Relaxed structures: Pbcn Mo2C(010) on I4/mcm CoSn2(110)

2 cells of Mo2C(010) on 2 of CoSn2(110), with [001] along [1-1-1]; the film is strained by +1.5% and −3.5% in the plane and +1.3% along its normal. The learned potential PET-MAD placed the film on the substrate, for up to three pairs of terminations. DFT then relaxed up to 6 Å on each side of the interface, with the rest of the substrate held and the rest of the film rigid, and the same atoms of each slab alone.

The interface (16 C, 12 Co, 32 Mo and 24 Sn atoms), relaxed in r2SCAN+rVV10:
84
Lattice="5.207 0 0 0.4256 9.2516 0 0 0 38.4" pbc="T T F"
Sn 4.624 0.359 7.121
Sn 1.994 1.96 7.123
Sn 2.233 4.985 7.121
Sn 4.811 6.585 7.123
Sn 4.717 3.47 8.538
Sn 2.326 8.096 8.538
Co 0.706 1.159 9.431
Co 2.113 3.472 9.433
Co 3.523 5.785 9.431
Co 4.929 8.097 9.433
Sn 3.307 1.158 10.058
Sn 0.917 5.783 10.058
Sn 0.759 2.707 11.575
Sn 3.46 4.233 11.574
Sn 3.576 7.333 11.575
Sn 1.069 8.859 11.574
Sn 3.308 1.156 13.045
Sn 0.917 5.782 13.045
Co 0.704 1.156 13.786
Co 2.112 3.469 13.786
Co 3.52 5.782 13.786
Co 4.929 8.095 13.786
Sn 4.715 3.47 14.404
Sn 2.325 8.095 14.53
Sn 2.066 1.854 15.997
Sn 2.157 5.087 15.997
Sn 4.609 0.316 16.112
Sn 4.821 6.629 16.115
Sn 4.713 3.47 17.209
Co 2.112 3.468 18.119
Co 0.845 1.192 18.209
Co 3.386 5.745 18.2
Sn 2.321 8.092 18.178
Co 4.923 8.117 18.555
Sn 3.709 1.704 19.06
Sn 0.517 5.224 19.065
Mo 1.161 2.342 20.485
C 4.708 3.474 20.537
Mo 3.054 4.613 20.493
C 4.913 8.1 20.459
Mo 1.391 7.006 20.719
Mo 3.227 9.2 20.721
C 2.104 3.476 22.003
Mo 0.182 0.036 22.057
Mo 3.807 2.308 22.066
Mo 0.398 4.641 22.07
Mo 4.014 6.913 22.054
C 2.312 8.099 22.152
C 4.607 1.167 23.626
Mo 1.158 2.347 23.573
Mo 3.042 4.604 23.574
C 4.799 5.785 23.625
Mo 1.322 6.983 23.65
Mo 3.3 9.22 23.649
C 1.999 1.175 25.087
Mo 3.745 2.365 25.093
Mo 0.454 4.586 25.092
C 2.2 5.775 25.087
Mo 3.954 6.965 25.117
Mo 0.67 9.237 25.116
C 4.702 3.475 26.642
C 4.915 8.101 26.642
Mo 2.8 0.027 26.667
Mo 1.184 2.3 26.662
Mo 3.013 4.653 26.667
Mo 1.397 6.926 26.662
Mo 0.18 0.03 28.135
Mo 3.806 2.295 28.134
C 2.098 3.472 28.146
Mo 0.393 4.656 28.135
Mo 4.019 6.921 28.134
C 2.311 8.098 28.146
Mo 1.158 2.402 29.729
Mo 3.049 4.55 29.725
Mo 1.371 7.027 29.729
Mo 3.262 9.175 29.725
C 4.601 1.163 29.762
C 4.814 5.788 29.762
Mo 3.573 2.377 30.994
Mo 0.636 4.575 30.993
Mo 3.786 7.003 30.994
Mo 0.849 9.2 30.993
C 1.997 1.163 31.336
C 2.21 5.788 31.336

The strained slab of Pbcn Mo2C(010) alone (16 C and 32 Mo atoms), relaxed in r2SCAN+rVV10:
48
Lattice="5.207 0 0 0.4256 9.2516 0 0 0 24" pbc="T T F"
C 4.694 3.48 6.594
C 4.906 8.106 6.594
Mo 2.95 0.114 6.907
Mo 1.017 2.219 6.907
Mo 3.162 4.74 6.907
Mo 1.23 6.845 6.907
Mo 0.213 0.085 8.109
Mo 3.753 2.248 8.108
C 2.09 3.48 8.097
Mo 0.426 4.711 8.109
Mo 3.966 6.874 8.108
C 2.302 8.106 8.097
C 4.586 1.167 9.701
Mo 1.153 2.384 9.718
Mo 3.026 4.576 9.717
C 4.799 5.793 9.701
Mo 1.366 7.01 9.718
Mo 3.238 9.202 9.717
C 1.984 1.167 11.183
Mo 3.749 2.347 11.216
Mo 0.431 4.614 11.217
C 2.197 5.793 11.183
Mo 3.962 6.973 11.216
Mo 0.644 9.24 11.217
C 4.693 3.48 12.742
C 4.906 8.106 12.742
Mo 2.791 0.032 12.767
Mo 1.175 2.305 12.762
Mo 3.004 4.658 12.767
Mo 1.388 6.931 12.762
Mo 0.171 0.035 14.235
Mo 3.797 2.3 14.234
C 2.089 3.477 14.246
Mo 0.384 4.661 14.235
Mo 4.01 6.926 14.234
C 2.302 8.103 14.246
Mo 1.148 2.407 15.829
Mo 3.039 4.555 15.825
Mo 1.361 7.032 15.829
Mo 3.252 9.181 15.825
C 4.591 1.167 15.863
C 4.804 5.793 15.863
Mo 3.563 2.382 17.094
Mo 0.627 4.58 17.093
Mo 3.776 7.008 17.094
Mo 0.84 9.205 17.093
C 1.988 1.168 17.436
C 2.201 5.793 17.436

The interface (16 C, 12 Co, 32 Mo and 24 Sn atoms), relaxed in r2SCAN+rVV10:
84
Lattice="5.207 0 0 0.4256 9.2516 0 0 0 38.4" pbc="T T F"
Sn 4.624 0.359 7.131
Sn 1.994 1.96 7.134
Sn 2.233 4.985 7.131
Sn 4.811 6.585 7.134
Sn 4.717 3.47 8.548
Sn 2.326 8.096 8.548
Co 0.706 1.159 9.441
Co 2.113 3.472 9.444
Co 3.523 5.785 9.441
Co 4.929 8.097 9.444
Sn 3.307 1.158 10.068
Sn 0.917 5.783 10.068
Sn 0.759 2.707 11.585
Sn 3.46 4.233 11.585
Sn 3.576 7.333 11.585
Sn 1.069 8.859 11.585
Sn 3.308 1.156 13.055
Sn 0.917 5.782 13.055
Co 0.704 1.156 13.796
Co 2.112 3.469 13.796
Co 3.52 5.782 13.796
Co 4.929 8.095 13.796
Sn 2.324 8.078 14.498
Sn 4.717 3.477 14.574
Sn 4.574 0.334 15.989
Sn 2.027 1.91 15.954
Sn 2.238 5.061 16.039
Sn 4.884 6.604 16.107
Sn 4.777 3.526 17.588
Co 0.685 1.171 18.086
Co 2.153 3.368 18.189
Sn 2.188 8.047 18.32
Co 4.781 8.167 18.273
Co 3.747 5.764 18.368
Sn 3.352 1.306 18.693
Sn 1.255 5.35 19.141
C 1.983 3.308 20.331
Mo 0.224 2.293 20.501
Mo 3.687 4.43 20.495
Mo 5.356 7.119 20.627
C 1.971 8.04 20.647
Mo 3.737 9.025 20.779
C 4.375 1.157 21.997
Mo 1.028 4.533 22.032
C 4.512 5.691 21.985
Mo 2.671 2.297 22.124
Mo 2.815 6.85 22.185
Mo 1.204 9.164 22.237
Mo 3.608 4.5 23.533
C 1.739 1.127 23.638
Mo 5.262 2.293 23.559
C 1.908 5.666 23.618
Mo 5.419 6.871 23.567
Mo 3.847 9.183 23.588
Mo 2.688 2.229 25.138
C 4.426 3.411 25.149
Mo 0.971 4.569 25.125
Mo 2.879 6.85 25.119
C 4.641 8.019 25.149
Mo 1.175 9.216 25.14
Mo 5.28 2.217 26.648
C 1.823 3.401 26.633
Mo 3.574 4.585 26.647
Mo 5.492 6.843 26.648
C 2.036 8.026 26.633
Mo 3.786 9.211 26.647
C 4.318 1.089 28.162
Mo 2.633 2.257 28.204
Mo 1.008 4.545 28.202
C 4.531 5.714 28.162
Mo 2.845 6.882 28.204
Mo 1.221 9.171 28.202
Mo 5.242 2.263 29.665
Mo 3.608 4.538 29.663
Mo 5.455 6.888 29.665
Mo 3.82 9.164 29.663
C 1.713 1.085 29.751
C 1.926 5.711 29.751
Mo 2.695 2.437 31.046
Mo 0.947 4.362 31.048
Mo 2.908 7.062 31.046
Mo 1.159 8.987 31.048
C 4.425 3.401 31.321
C 4.637 8.026 31.321

The strained slab of Pbcn Mo2C(010) alone (16 C and 32 Mo atoms), relaxed in r2SCAN+rVV10:
48
Lattice="5.207 0 0 0.4256 9.2516 0 0 0 24" pbc="T T F"
C 1.895 3.353 6.563
C 2.108 7.979 6.563
Mo 0.142 2.434 6.769
Mo 3.65 4.27 6.769
Mo 0.355 7.06 6.769
Mo 3.863 8.896 6.769
C 4.393 1.039 8.058
C 4.606 5.665 8.058
Mo 2.738 2.247 8.276
Mo 1.054 4.458 8.276
Mo 2.951 6.873 8.276
Mo 1.266 9.084 8.276
C 1.789 1.04 9.727
Mo 0.115 2.232 9.653
Mo 3.677 4.474 9.653
C 2.002 5.666 9.727
Mo 0.328 6.857 9.653
Mo 3.89 9.099 9.653
Mo 2.753 2.172 11.239
C 4.499 3.352 11.249
Mo 1.038 4.533 11.239
Mo 2.966 6.798 11.239
C 4.712 7.978 11.249
Mo 1.25 9.159 11.239
C 1.896 3.353 12.739
C 2.109 7.978 12.739
Mo 0.145 2.169 12.754
Mo 3.647 4.537 12.753
Mo 0.358 6.795 12.754
Mo 3.859 9.163 12.753
C 4.391 1.041 14.268
Mo 2.706 2.209 14.31
Mo 1.081 4.497 14.308
C 4.604 5.666 14.268
Mo 2.918 6.834 14.31
Mo 1.294 9.123 14.308
Mo 0.108 2.215 15.771
Mo 3.68 4.49 15.769
Mo 0.321 6.84 15.771
Mo 3.893 9.116 15.769
C 1.786 1.037 15.857
C 1.999 5.663 15.857
Mo 2.768 2.389 17.152
Mo 1.02 4.314 17.154
Mo 2.981 7.014 17.152
Mo 1.232 8.939 17.154
C 4.497 3.353 17.427
C 4.71 7.978 17.427

The interface (16 C, 12 Co, 32 Mo and 24 Sn atoms), relaxed in r2SCAN+rVV10:
84
Lattice="5.207 0 0 0.4256 9.2516 0 0 0 38.4" pbc="T T F"
Sn 1.375 2.332 6.604
Sn 4.191 6.958 6.604
Sn 4.222 3.772 7.487
Sn 1.831 8.398 7.487
Co 0.718 1.159 8.88
Co 2.114 3.458 8.877
Co 3.534 5.785 8.88
Co 4.93 8.084 8.877
Sn 3.337 1.143 9.18
Sn 0.947 5.768 9.18
Sn 0.748 2.715 10.914
Sn 3.471 4.226 10.941
Sn 3.564 7.341 10.914
Sn 1.081 8.852 10.941
Sn 3.308 1.156 12.378
Sn 0.917 5.782 12.378
Co 0.704 1.156 13.118
Co 2.112 3.469 13.118
Co 3.52 5.782 13.118
Co 4.929 8.095 13.118
Sn 4.716 3.469 13.859
Sn 2.325 8.095 13.859
Sn 4.572 0.419 15.276
Sn 2.049 1.889 15.288
Sn 4.885 6.58 15.322
Sn 2.183 5.014 15.414
Sn 4.792 3.576 16.863
Sn 2.202 7.966 17.213
Co 4.853 8.204 17.324
Co 0.679 1.175 17.406
Co 3.62 5.834 17.414
Co 2.194 3.241 17.472
Sn 3.349 1.017 18.436
Sn 2.852 4.608 19.431
Sn 5.267 6.95 19.382
Sn 0.55 2.574 19.587
C 1.444 5.79 21.014
Mo 4.753 0.065 21.094
C 1.35 1.062 21.058
Mo 3.075 2.196 21.132
Mo 4.922 4.704 21.248
Mo 3.198 6.823 21.244
C 3.979 3.422 22.619
C 4.223 8.13 22.555
Mo 2.096 0.014 22.702
Mo 0.485 2.258 22.711
Mo 2.292 4.618 22.694
Mo 0.685 6.926 22.694
Mo 4.702 0.026 24.098
Mo 3.068 2.249 24.109
Mo 4.921 4.649 24.11
Mo 3.288 6.886 24.088
C 1.386 3.448 24.185
C 1.611 8.086 24.187
C 3.89 1.137 25.703
Mo 0.427 2.317 25.685
Mo 2.354 4.597 25.674
C 4.099 5.77 25.695
Mo 0.642 6.94 25.671
Mo 2.568 9.209 25.687
C 1.285 1.141 27.182
Mo 3.036 2.325 27.196
Mo 4.955 4.583 27.197
C 1.498 5.766 27.182
Mo 3.249 6.951 27.196
Mo 5.167 9.209 27.197
C 3.994 3.454 28.711
C 4.206 8.08 28.711
Mo 0.47 2.285 28.751
Mo 2.308 4.622 28.753
Mo 0.683 6.911 28.751
Mo 2.521 9.248 28.753
Mo 4.704 0.003 30.214
Mo 3.07 2.278 30.212
Mo 4.917 4.628 30.214
Mo 3.283 6.904 30.212
C 1.388 3.451 30.3
C 1.601 8.076 30.3
Mo 2.157 0.177 31.595
Mo 0.409 2.102 31.597
Mo 2.37 4.803 31.595
Mo 0.622 6.727 31.597
C 3.887 1.141 31.87
C 4.099 5.766 31.87
